Relaxed structures: ZrNBr on In2Se3-tet

In the stack, the two sheets are strained by up to about 3% to share a cell.

The stack (Br8In6N8Se9Zr8), relaxed in r2SCAN+rVV10:
39
Lattice="7.1379 0 0 3.569 6.1816 0 0 0 30.86" pbc="T T F"
Se 0 0 7.046
Se 3.569 2.061 7.045
Se 7.138 4.121 7.046
In 4.759 0.001 8.326
In 1.19 2.06 8.326
In 4.758 4.121 8.326
Se 2.381 0.002 9.987
Se 5.946 2.06 9.986
Se 2.38 4.12 9.988
In 2.378 0.004 12.506
In 5.945 2.057 12.505
In 2.384 4.12 12.507
Se 0.001 0.001 13.705
Se 3.571 2.061 13.71
Se 7.135 4.119 13.683
Br 2.089 1.198 17.235
Br 5.66 1.203 17.233
Br 3.879 4.288 17.233
Br 7.451 4.293 17.264
Zr 3.878 2.23 19.245
Zr 7.447 2.231 19.249
Zr 5.663 5.321 19.249
Zr 9.231 5.321 19.249
N 0.309 0.17 19.708
N 3.878 0.172 19.709
N 2.096 3.26 19.709
N 5.662 3.26 19.709
N 3.88 2.231 21.453
N 7.449 2.231 21.452
N 5.664 5.322 21.452
N 9.233 5.321 21.452
Zr 0.311 0.17 21.917
Zr 3.88 0.171 21.917
Zr 2.096 3.26 21.917
Zr 5.664 3.261 21.917
Br 2.095 1.201 23.917
Br 5.665 1.201 23.917
Br 3.88 4.292 23.917
Br 7.449 4.291 23.917
